Relaxed structures from a DFT study of Mo(C2H5)Cp2Cl adsorbed on Mo(110)

They can include metastable forms and reference structures, such as a clean host or a free molecule. Learned potentials proposed many of the starting structures, and made any amorphous part.

A slab (C12ClH15Mo101), relaxed in rev-vdW-DF2 with the first 50 atoms held:
129
Lattice="13.6343 0 0 -4.5448 12.8545 0 0 0 25" pbc="T T F"
Mo 0 0 6
Mo 2.727 0 6
Mo 5.454 0 6
Mo 8.181 0 6
Mo 10.907 0 6
Mo -0.909 2.571 6
Mo 1.818 2.571 6
Mo 4.545 2.571 6
Mo 7.272 2.571 6
Mo 9.998 2.571 6
Mo -1.818 5.142 6
Mo 0.909 5.142 6
Mo 3.636 5.142 6
Mo 6.363 5.142 6
Mo 9.089 5.142 6
Mo -2.727 7.713 6
Mo 0 7.713 6
Mo 2.727 7.713 6
Mo 5.454 7.713 6
Mo 8.181 7.713 6
Mo -3.636 10.284 6
Mo -0.909 10.284 6
Mo 1.818 10.284 6
Mo 4.545 10.284 6
Mo 7.272 10.284 6
Mo 0.909 1.286 8.226
Mo 3.636 1.286 8.226
Mo 6.363 1.286 8.226
Mo 9.089 1.286 8.226
Mo 11.816 1.286 8.226
Mo 0 3.856 8.226
Mo 2.727 3.856 8.226
Mo 5.454 3.856 8.226
Mo 8.181 3.856 8.226
Mo 10.907 3.856 8.226
Mo -0.909 6.427 8.226
Mo 1.818 6.427 8.226
Mo 4.545 6.427 8.226
Mo 7.272 6.427 8.226
Mo 9.999 6.427 8.226
Mo -1.818 8.998 8.226
Mo 0.909 8.998 8.226
Mo 3.636 8.998 8.226
Mo 6.363 8.998 8.226
Mo 9.089 8.998 8.226
Mo -2.727 11.569 8.226
Mo 0 11.569 8.226
Mo 2.727 11.569 8.226
Mo 5.454 11.569 8.226
Mo 8.181 11.569 8.226
Mo 1.817 2.554 10.446
Mo 4.521 2.571 10.421
Mo 9.996 2.565 10.443
Mo -1.811 5.164 10.416
Mo 0.002 7.708 10.449
Mo 8.207 7.746 10.427
Mo 1.816 10.284 10.446
Mo 4.546 10.286 10.446
Mo 3.626 12.841 10.414
Mo 5.435 0.004 10.468
Mo 10.904 0.008 10.467
Mo 13.605 0.021 10.476
Mo 7.254 2.562 10.463
Mo 12.72 2.575 10.452
Mo 0.933 5.128 10.468
Mo 3.662 5.131 10.485
Mo 6.363 5.128 10.458
Mo 9.091 5.155 10.47
Mo 2.737 7.701 10.459
Mo 5.463 7.701 10.471
Mo 10.903 7.721 10.476
Mo -3.632 10.316 10.461
Mo -0.905 10.28 10.464
Mo 7.273 10.289 10.458
Mo -1.841 12.844 10.452
Mo 6.347 1.224 12.569
Mo 0.841 1.301 12.58
Mo 9.127 1.289 12.624
Mo 0.014 3.871 12.568
Mo 10.941 3.887 12.585
Mo 1.819 6.449 12.587
Mo 10.064 6.421 12.634
Mo -0.89 6.458 12.58
Mo 7.298 6.489 12.605
Mo -1.8 8.995 12.585
Mo 0.927 8.992 12.608
Mo 3.612 9.009 12.578
Mo 9.059 9.024 12.62
Mo 6.308 9.058 12.572
Mo -0.003 11.522 12.585
Mo -2.734 11.57 12.571
Mo 2.718 11.563 12.576
Mo 5.442 11.575 12.587
Mo 8.145 11.581 12.604
Mo 3.625 1.286 12.678
Mo 11.759 1.3 12.729
Mo 2.694 3.843 12.726
Mo 5.452 3.843 12.711
Mo 8.204 3.79 12.725
Mo 4.557 6.464 12.749
C 5.06 1.954 14.543
Mo 6.479 5.136 14.556
H 3.947 6.926 14.644
Cl 8.747 7.354 14.611
C 10.121 1.857 14.691
C 8.682 2.271 14.681
C 10.906 3.116 14.742
C 9.973 4.241 14.741
C 3.777 1.293 14.834
C 2.78 2.344 14.836
H 5.967 1.418 14.883
C 4.914 3.427 14.909
C 3.427 3.646 14.872
C 8.571 3.752 14.878
H 7.958 1.628 15.184
H 1.758 2.177 15.185
H 10.269 5.194 15.182
C 4.894 6.55 15.193
H 5.895 8.503 15.194
H 10.406 1.017 15.334
H 11.846 3.176 15.294
H 3.668 0.345 15.36
H 2.966 4.478 15.409
H 8.01 4.096 15.799
H 5.386 3.639 15.905
H 4.411 5.881 15.934
C 5.481 7.77 15.91
H 4.716 8.301 16.505
H 6.299 7.493 16.596

A slab (C12ClH15Mo101), relaxed in rev-vdW-DF2 with the first 50 atoms held:
129
Lattice="13.6343 0 0 -4.5448 12.8545 0 0 0 25" pbc="T T F"
Mo 0 0 6
Mo 2.727 0 6
Mo 5.454 0 6
Mo 8.181 0 6
Mo 10.907 0 6
Mo -0.909 2.571 6
Mo 1.818 2.571 6
Mo 4.545 2.571 6
Mo 7.272 2.571 6
Mo 9.998 2.571 6
Mo -1.818 5.142 6
Mo 0.909 5.142 6
Mo 3.636 5.142 6
Mo 6.363 5.142 6
Mo 9.089 5.142 6
Mo -2.727 7.713 6
Mo 0 7.713 6
Mo 2.727 7.713 6
Mo 5.454 7.713 6
Mo 8.181 7.713 6
Mo -3.636 10.284 6
Mo -0.909 10.284 6
Mo 1.818 10.284 6
Mo 4.545 10.284 6
Mo 7.272 10.284 6
Mo 0.909 1.286 8.226
Mo 3.636 1.286 8.226
Mo 6.363 1.286 8.226
Mo 9.089 1.286 8.226
Mo 11.816 1.286 8.226
Mo 0 3.856 8.226
Mo 2.727 3.856 8.226
Mo 5.454 3.856 8.226
Mo 8.181 3.856 8.226
Mo 10.907 3.856 8.226
Mo -0.909 6.427 8.226
Mo 1.818 6.427 8.226
Mo 4.545 6.427 8.226
Mo 7.272 6.427 8.226
Mo 9.999 6.427 8.226
Mo -1.818 8.998 8.226
Mo 0.909 8.998 8.226
Mo 3.636 8.998 8.226
Mo 6.363 8.998 8.226
Mo 9.089 8.998 8.226
Mo -2.727 11.569 8.226
Mo 0 11.569 8.226
Mo 2.727 11.569 8.226
Mo 5.454 11.569 8.226
Mo 8.181 11.569 8.226
Mo 1.817 2.554 10.446
Mo 4.52 2.571 10.421
Mo 9.996 2.564 10.443
Mo -1.81 5.163 10.415
Mo 0.002 7.708 10.449
Mo 8.207 7.746 10.427
Mo 1.816 10.284 10.447
Mo 4.547 10.285 10.446
Mo 3.624 12.841 10.414
Mo 5.434 0.005 10.469
Mo 10.904 0.007 10.467
Mo 13.604 0.021 10.477
Mo 7.253 2.562 10.463
Mo 12.72 2.574 10.452
Mo 0.933 5.128 10.467
Mo 3.662 5.131 10.484
Mo 6.363 5.128 10.459
Mo 9.092 5.155 10.469
Mo -2.731 7.721 10.475
Mo 2.737 7.701 10.459
Mo 5.464 7.7 10.471
Mo -3.632 10.315 10.462
Mo -0.905 10.28 10.464
Mo 7.273 10.288 10.457
Mo -1.841 12.844 10.452
Mo 6.345 1.223 12.571
Mo 0.838 1.302 12.58
Mo 9.121 1.283 12.619
Mo 0.013 3.871 12.567
Mo 10.938 3.881 12.583
Mo 1.82 6.449 12.586
Mo 10.065 6.421 12.63
Mo -0.891 6.456 12.58
Mo 7.299 6.488 12.607
Mo -1.799 8.995 12.585
Mo 0.926 8.991 12.608
Mo 3.613 9.008 12.578
Mo 9.059 9.024 12.621
Mo 6.309 9.056 12.572
Mo -0.004 11.522 12.585
Mo -2.735 11.57 12.572
Mo 2.716 11.56 12.575
Mo 5.443 11.573 12.585
Mo 8.144 11.579 12.605
Mo 3.623 1.286 12.679
Mo 11.755 1.307 12.737
Mo 2.693 3.844 12.725
Mo 5.451 3.841 12.711
Mo 8.206 3.791 12.725
Mo 4.56 6.462 12.749
C 5.051 1.952 14.546
Mo 6.48 5.129 14.556
H 3.954 6.93 14.644
Cl 8.757 7.34 14.614
C 10.096 1.819 14.694
C 8.665 2.25 14.683
C 10.899 3.067 14.735
C 9.976 4.205 14.736
C 3.766 1.294 14.835
C 2.772 2.348 14.836
H 5.955 1.414 14.889
C 4.908 3.426 14.91
C 3.422 3.648 14.872
C 8.569 3.731 14.879
H 7.932 1.613 15.182
H 1.748 2.183 15.183
H 10.283 5.153 15.181
C 4.9 6.549 15.191
H 5.911 8.497 15.199
H 10.372 0.975 15.336
H 11.835 3.119 15.294
H 3.653 0.347 15.361
H 2.962 4.482 15.408
H 8.013 4.082 15.8
H 5.379 3.639 15.906
H 4.416 5.879 15.931
C 5.491 7.764 15.913
H 4.727 8.297 16.509
H 6.306 7.482 16.601

A slab (C12ClH15Mo101), relaxed in rev-vdW-DF2 with the first 50 atoms held:
129
Lattice="13.6343 0 0 -4.5448 12.8545 0 0 0 25" pbc="T T F"
Mo 0 0 6
Mo 2.727 0 6
Mo 5.454 0 6
Mo 8.181 0 6
Mo 10.907 0 6
Mo -0.909 2.571 6
Mo 1.818 2.571 6
Mo 4.545 2.571 6
Mo 7.272 2.571 6
Mo 9.998 2.571 6
Mo -1.818 5.142 6
Mo 0.909 5.142 6
Mo 3.636 5.142 6
Mo 6.363 5.142 6
Mo 9.089 5.142 6
Mo -2.727 7.713 6
Mo 0 7.713 6
Mo 2.727 7.713 6
Mo 5.454 7.713 6
Mo 8.181 7.713 6
Mo -3.636 10.284 6
Mo -0.909 10.284 6
Mo 1.818 10.284 6
Mo 4.545 10.284 6
Mo 7.272 10.284 6
Mo 0.909 1.286 8.226
Mo 3.636 1.286 8.226
Mo 6.363 1.286 8.226
Mo 9.089 1.286 8.226
Mo 11.816 1.286 8.226
Mo 0 3.856 8.226
Mo 2.727 3.856 8.226
Mo 5.454 3.856 8.226
Mo 8.181 3.856 8.226
Mo 10.907 3.856 8.226
Mo -0.909 6.427 8.226
Mo 1.818 6.427 8.226
Mo 4.545 6.427 8.226
Mo 7.272 6.427 8.226
Mo 9.999 6.427 8.226
Mo -1.818 8.998 8.226
Mo 0.909 8.998 8.226
Mo 3.636 8.998 8.226
Mo 6.363 8.998 8.226
Mo 9.089 8.998 8.226
Mo -2.727 11.569 8.226
Mo 0 11.569 8.226
Mo 2.727 11.569 8.226
Mo 5.454 11.569 8.226
Mo 8.181 11.569 8.226
Mo 5.454 0.005 10.442
Mo 1.808 2.547 10.424
Mo 7.268 2.569 10.443
Mo 5.444 7.741 10.448
Mo 8.178 7.705 10.45
Mo 10.895 7.703 10.425
Mo -0.89 10.274 10.449
Mo 4.551 10.293 10.439
Mo 7.28 10.286 10.448
Mo 9.995 10.283 10.436
Mo 2.738 0 10.451
Mo 8.171 -0.001 10.454
Mo 10.908 0.005 10.461
Mo 13.631 -0.001 10.454
Mo 4.54 2.572 10.453
Mo 9.994 2.574 10.462
Mo 12.722 2.572 10.459
Mo -1.809 5.147 10.463
Mo 0.925 5.133 10.452
Mo 9.088 5.138 10.454
Mo 3.607 5.152 10.466
Mo 6.343 5.151 10.466
Mo 0.026 7.694 10.492
Mo 2.705 7.714 10.524
Mo 1.834 10.271 10.491
Mo -1.885 9.014 12.549
Mo 6.438 8.963 12.543
Mo 5.482 11.626 12.549
Mo 0.913 1.287 12.58
Mo 3.624 1.282 12.572
Mo 6.361 1.288 12.593
Mo 9.083 1.328 12.58
Mo 11.829 1.302 12.6
Mo 5.486 3.811 12.603
Mo -0.022 3.852 12.583
Mo 2.689 3.865 12.584
Mo 8.173 3.854 12.606
Mo 10.895 3.857 12.601
Mo -0.865 6.374 12.569
Mo 7.27 6.408 12.597
Mo 9.991 6.412 12.576
Mo 9.096 9.005 12.6
Mo -0.024 11.536 12.632
Mo -2.748 11.595 12.576
Mo 2.72 11.617 12.578
Mo 8.207 11.574 12.59
Mo 4.587 6.443 12.701
Mo 3.642 9.077 12.71
Mo 0.861 8.986 12.833
Mo 1.833 6.405 12.931
H 5.087 9.551 13.955
C 4.313 4.824 14.349
C -0.685 9.049 14.494
H -1.825 9.245 14.53
H 4.862 3.867 14.624
C 2.808 4.864 14.56
C 0.174 10.237 14.669
H -0.348 11.255 14.655
H 2.321 3.978 15.01
C 4.867 6.039 14.963
Mo 2.583 8.418 15.018
C 4.474 9.507 14.983
H 5.377 11.525 15.041
H 3.583 11.534 15.105
H 5.897 6.044 15.326
C 2.53 6.115 15.352
C 4.483 10.973 15.425
C -0.218 8.071 15.473
H -0.652 7.077 15.598
H 5.185 8.914 15.578
C 3.82 6.69 15.728
C 1.051 9.971 15.818
H 1.73 6.035 16.094
C 0.668 8.687 16.359
H 1.55 10.745 16.396
H 4.526 11.035 16.523
H 4.037 7.019 16.745
H 0.987 8.291 17.319
Cl 3.292 9.003 17.555

A slab (C12ClH15Mo101), relaxed in rev-vdW-DF2 with the first 50 atoms held:
129
Lattice="13.6343 0 0 -4.5448 12.8545 0 0 0 25" pbc="T T F"
Mo 0 0 6
Mo 2.727 0 6
Mo 5.454 0 6
Mo 8.181 0 6
Mo 10.907 0 6
Mo -0.909 2.571 6
Mo 1.818 2.571 6
Mo 4.545 2.571 6
Mo 7.272 2.571 6
Mo 9.998 2.571 6
Mo -1.818 5.142 6
Mo 0.909 5.142 6
Mo 3.636 5.142 6
Mo 6.363 5.142 6
Mo 9.089 5.142 6
Mo -2.727 7.713 6
Mo 0 7.713 6
Mo 2.727 7.713 6
Mo 5.454 7.713 6
Mo 8.181 7.713 6
Mo -3.636 10.284 6
Mo -0.909 10.284 6
Mo 1.818 10.284 6
Mo 4.545 10.284 6
Mo 7.272 10.284 6
Mo 0.909 1.286 8.226
Mo 3.636 1.286 8.226
Mo 6.363 1.286 8.226
Mo 9.089 1.286 8.226
Mo 11.816 1.286 8.226
Mo 0 3.856 8.226
Mo 2.727 3.856 8.226
Mo 5.454 3.856 8.226
Mo 8.181 3.856 8.226
Mo 10.907 3.856 8.226
Mo -0.909 6.427 8.226
Mo 1.818 6.427 8.226
Mo 4.545 6.427 8.226
Mo 7.272 6.427 8.226
Mo 9.999 6.427 8.226
Mo -1.818 8.998 8.226
Mo 0.909 8.998 8.226
Mo 3.636 8.998 8.226
Mo 6.363 8.998 8.226
Mo 9.089 8.998 8.226
Mo -2.727 11.569 8.226
Mo 0 11.569 8.226
Mo 2.727 11.569 8.226
Mo 5.454 11.569 8.226
Mo 8.181 11.569 8.226
Mo 10.008 2.546 10.446
Mo 3.643 5.133 10.436
Mo 9.091 5.135 10.447
Mo 0.915 5.159 10.447
Mo 11.803 5.152 10.435
Mo 0.003 7.73 10.402
Mo 5.464 7.713 10.45
Mo 10.901 7.716 10.448
Mo -0.908 10.278 10.443
Mo 1.826 10.28 10.443
Mo 9.995 10.286 10.446
Mo -1.813 12.85 10.448
Mo 0.925 12.851 10.445
Mo 9.076 12.852 10.449
Mo 8.19 0.003 10.453
Mo 1.794 2.586 10.493
Mo 4.533 2.577 10.464
Mo 7.263 2.582 10.467
Mo 12.711 2.56 10.493
Mo 6.352 5.155 10.451
Mo 2.751 7.708 10.464
Mo 8.191 7.703 10.468
Mo 4.546 10.283 10.466
Mo 7.268 10.278 10.468
Mo 6.363 12.852 10.459
Mo 3.689 1.172 12.587
Mo 6.383 1.26 12.594
Mo 9.122 1.261 12.583
Mo 8.149 3.849 12.556
Mo 7.284 6.414 12.565
Mo -0.918 6.489 12.632
Mo 1.791 6.487 12.552
Mo -1.827 9.015 12.561
Mo 0.929 9.011 12.568
Mo 3.651 9.019 12.591
Mo 6.348 8.984 12.595
Mo 9.078 8.998 12.585
Mo -2.702 11.515 12.589
Mo 0.063 11.528 12.577
Mo 2.739 11.575 12.611
Mo 5.446 11.564 12.595
Mo 8.161 11.562 12.565
Mo 1.03 1.24 12.669
Mo 11.841 1.29 12.744
Mo 5.425 3.828 12.709
Mo -0.032 3.923 12.688
Mo 2.721 3.859 12.714
Mo 10.844 3.872 12.672
Mo 4.535 6.391 12.728
Mo 10.017 6.428 12.694
C 2.265 0.827 14.605
H 3.414 0.876 14.571
C 2.843 5.697 14.59
Mo 0.782 2.842 14.655
C 10.516 5.259 14.696
C -2.198 6.417 14.699
H -2.31 11.442 14.73
C 4.178 3.777 14.763
C 11.315 4.034 14.821
C 2.744 4.217 14.848
C 5.038 4.97 14.827
C -0.826 5.901 14.8
C -0.873 4.409 14.902
C 4.205 6.164 14.878
H 1.995 6.351 14.872
Cl 12.557 1.181 15.187
H 4.493 2.845 15.235
H 9.534 5.321 15.174
H -2.473 7.355 15.185
H 6.028 4.942 15.285
C -2.578 12.357 15.328
H 2.163 1.61 15.439
H 10.933 3.194 15.4
H -0.087 6.471 15.365
H 4.437 7.038 15.486
H -3.633 12.282 15.617
H 2.204 3.938 15.81
H -0.377 4.038 15.874
H -1.952 12.231 16.23

A slab (C12ClH15Mo101), relaxed in rev-vdW-DF2 with the first 50 atoms held:
129
Lattice="13.6343 0 0 -4.5448 12.8545 0 0 0 25" pbc="T T F"
Mo 0 0 6
Mo 2.727 0 6
Mo 5.454 0 6
Mo 8.181 0 6
Mo 10.907 0 6
Mo -0.909 2.571 6
Mo 1.818 2.571 6
Mo 4.545 2.571 6
Mo 7.272 2.571 6
Mo 9.998 2.571 6
Mo -1.818 5.142 6
Mo 0.909 5.142 6
Mo 3.636 5.142 6
Mo 6.363 5.142 6
Mo 9.089 5.142 6
Mo -2.727 7.713 6
Mo 0 7.713 6
Mo 2.727 7.713 6
Mo 5.454 7.713 6
Mo 8.181 7.713 6
Mo -3.636 10.284 6
Mo -0.909 10.284 6
Mo 1.818 10.284 6
Mo 4.545 10.284 6
Mo 7.272 10.284 6
Mo 0.909 1.286 8.226
Mo 3.636 1.286 8.226
Mo 6.363 1.286 8.226
Mo 9.089 1.286 8.226
Mo 11.816 1.286 8.226
Mo 0 3.856 8.226
Mo 2.727 3.856 8.226
Mo 5.454 3.856 8.226
Mo 8.181 3.856 8.226
Mo 10.907 3.856 8.226
Mo -0.909 6.427 8.226
Mo 1.818 6.427 8.226
Mo 4.545 6.427 8.226
Mo 7.272 6.427 8.226
Mo 9.999 6.427 8.226
Mo -1.818 8.998 8.226
Mo 0.909 8.998 8.226
Mo 3.636 8.998 8.226
Mo 6.363 8.998 8.226
Mo 9.089 8.998 8.226
Mo -2.727 11.569 8.226
Mo 0 11.569 8.226
Mo 2.727 11.569 8.226
Mo 5.454 11.569 8.226
Mo 8.181 11.569 8.226
Mo 7.253 2.536 10.424
Mo 4.537 2.576 10.445
Mo 12.723 2.568 10.444
Mo 3.639 5.14 10.448
Mo 0.919 5.162 10.406
Mo -2.734 7.731 10.426
Mo 2.732 7.713 10.45
Mo -3.623 10.29 10.447
Mo -0.905 10.313 10.449
Mo 6.338 12.84 10.426
Mo 2.693 0.026 10.477
Mo 13.626 0.005 10.453
Mo 1.81 2.573 10.46
Mo 9.987 2.555 10.462
Mo 6.384 5.14 10.468
Mo 9.104 5.138 10.46
Mo -1.823 5.162 10.469
Mo -0.014 7.728 10.469
Mo 5.472 7.704 10.46
Mo 8.202 7.689 10.489
Mo 1.823 10.278 10.463
Mo 4.55 10.282 10.454
Mo 7.29 10.265 10.467
Mo 0.89 12.847 10.478
Mo 3.634 12.845 10.464
Mo 3.597 1.312 12.605
Mo 6.315 1.267 12.56
Mo 9.077 1.251 12.633
Mo 11.825 1.277 12.591
Mo 5.406 3.849 12.564
Mo 8.127 3.8 12.592
Mo 0.046 3.882 12.585
Mo 2.739 3.858 12.578
Mo 4.538 6.432 12.579
Mo -0.851 6.459 12.59
Mo 1.836 6.452 12.566
Mo 0.953 9.016 12.584
Mo 3.659 8.991 12.607
Mo 6.351 8.978 12.587
Mo 2.732 11.547 12.594
Mo -2.775 11.638 12.582
Mo -0.012 11.566 12.572
Mo 5.433 11.562 12.586
Mo 8.164 11.554 12.565
Mo 10.945 3.833 12.73
Mo 7.278 6.389 12.728
Mo 10.03 6.443 12.735
Mo -1.826 9.016 12.671
Mo 9.089 9.039 12.725
Mo 0.834 1.335 12.759
C -1.964 7.47 14.523
Mo 9.217 4.994 14.626
C 12.816 1.677 14.677
C 11.41 2.163 14.698
C 0.049 2.883 14.706
C -0.837 4.061 14.744
Cl 8.194 2.557 14.841
H 6.731 6.726 14.849
C -1.789 8.901 14.829
C -3.12 9.469 14.849
C 11.383 3.636 14.867
H -1.144 6.813 14.872
C 10.239 7.087 14.917
C 9.518 8.413 14.872
H 6.415 4.981 15.129
H 10.642 1.553 15.176
H -0.484 4.968 15.236
C 7.207 5.745 15.151
H -3.315 10.487 15.194
H 13.068 0.804 15.286
H 0.978 2.894 15.282
H -0.933 9.331 15.348
H 8.571 8.561 15.398
H 10.802 4.051 15.751
H 10.28 6.646 15.94
C 7.79 5.868 16.553
H 8.762 5.28 16.694
H 8.031 6.896 16.852
H 7.14 5.402 17.308
